Relaxed surfaces of Be2GeSiN4 (I-4)

Miller indices refer to the conventional cell with roughly a = 4.1 Å, c = 8.3 Å. A slab's termination, or an adsorbate's site, needn't be the most stable one. Unless it was free, the lattice is the bulk crystal's, which may come from another functional.

A (100) slab (10 Be, 5 Ge, 20 N and 5 Si atoms), relaxed in r2SCAN+rVV10:
40
Lattice="4.1087 0 0 0 8.2564 0 0 0 24.1199" pbc="T T F"
N 3.703 3.629 7.216
N 0.47 4.548 7.208
Ge 2.017 0.083 7.628
Si 0.255 1.958 8.005
Be 2.073 4.105 7.974
Be 4.091 6.052 8.078
N 3.126 1.135 8.928
N 0.959 7.172 8.905
N 1.182 3.043 9.041
N 2.963 5.225 8.987
Be 4.084 0.017 9.916
Be 2.113 2.049 10.025
Ge 0.011 4.126 10.044
Si 2.002 6.269 9.986
N 0.975 1.064 10.995
N 3.088 7.228 10.951
N 3.065 3.07 11.111
N 1.059 5.252 11.064
Ge 2.054 0.02 12.06
Si 0 2.049 12.06
Be 2.054 4.165 12.06
Be 0 6.234 12.06
N 1.043 3.07 13.009
N 3.134 1.064 13.125
N 3.049 5.252 13.056
N 1.021 7.228 13.169
Be 1.996 2.049 14.095
Ge 4.098 4.126 14.076
Si 2.106 6.269 14.133
Be 0.025 0.017 14.204
N 2.927 3.043 15.079
N 1.146 5.225 15.132
N 0.982 1.135 15.192
N 3.149 7.172 15.215
Be 0.018 6.052 16.042
Si 3.854 1.958 16.115
Be 2.036 4.105 16.146
Ge 2.092 0.083 16.492
N 0.405 3.629 16.904
N 3.639 4.548 16.911

A (112) slab (20 Be, 10 Ge, 40 N and 10 Si atoms), relaxed in r2SCAN+rVV10 with the first 32 atoms held:
80
Lattice="7.6971 0 0 1.0757 7.6215 0 0 0 25.7794" pbc="T T F"
N 0.578 1.632 11.716
N 5.563 2.483 11.702
N 2.703 3.452 11.688
N 4.964 5.443 11.716
N 2.252 6.294 11.702
N 7.089 7.262 11.688
N 3.303 0.602 11.79
N 7.689 4.412 11.79
Be 4.966 0.929 12.318
Be 2.214 1.881 12.318
Si 7.159 2.834 12.318
Ge 4.407 3.787 12.318
Be 1.655 4.739 12.318
Be 6.6 5.692 12.318
Si 3.849 6.645 12.318
Ge 1.097 7.597 12.318
N 4.985 0.989 14.092
N 2.273 1.84 14.078
N 7.11 2.809 14.064
N 1.674 4.8 14.092
N 6.66 5.651 14.078
N 3.799 6.619 14.064
N 4.399 3.769 14.166
N 1.089 7.58 14.166
Be 1.676 0.285 14.694
Be 6.621 1.238 14.694
Si 3.869 2.191 14.694
Ge 1.117 3.144 14.694
Be 6.063 4.096 14.694
Be 3.311 5.049 14.694
Si 8.256 6.002 14.694
Ge 5.504 6.954 14.694
N 2.216 1.94 7.046
N 4.399 3.774 7.035
N 3.881 6.734 7.02
N 7.188 2.887 7.053
N 6.615 5.652 7.113
Ge 3.111 5.079 7.374
Ge 7.104 1.164 7.506
Si 6.02 4.094 7.477
Si 1.913 0.409 7.561
Be 3.611 2.517 7.629
Be 1.083 2.978 7.562
Be 5.404 6.577 7.63
Be 8.011 5.929 7.705
N 1.6 0.289 9.322
N 1.158 3.145 9.338
N 5.969 4.083 9.323
N 5.543 6.947 9.325
N 6.59 1.232 9.362
N 3.865 2.283 9.355
N 3.267 5.074 9.405
N 8.266 6.089 9.352
Ge 3.312 0.628 9.932
Be 0.575 1.577 9.93
Be 5.512 2.533 9.863
Si 2.758 3.524 9.927
Ge 7.656 4.413 9.921
Be 4.914 5.343 9.888
Be 2.222 6.322 9.899
Si 7.138 7.303 9.917
N 1.762 0.326 16.375
N 6.602 1.262 16.367
N 3.777 2.195 16.447
N 8.206 5.893 16.427
N 6.047 4.159 16.519
N 5.485 6.981 16.64
Be 3.31 0.639 16.723
N 1.06 3.066 16.71
Be 7.655 4.365 16.78
N 3.314 5.01 16.813
Be 2.719 3.414 16.864
Si 4.999 5.378 17.042
Si 0.483 1.331 17.072
Be 7.442 7.356 17.085
Ge 2.103 6.451 17.244
Ge 5.483 2.45 17.444
N 0.048 0.065 18.263
N 5.211 5.479 18.96
N 4.613 5.759 19.876
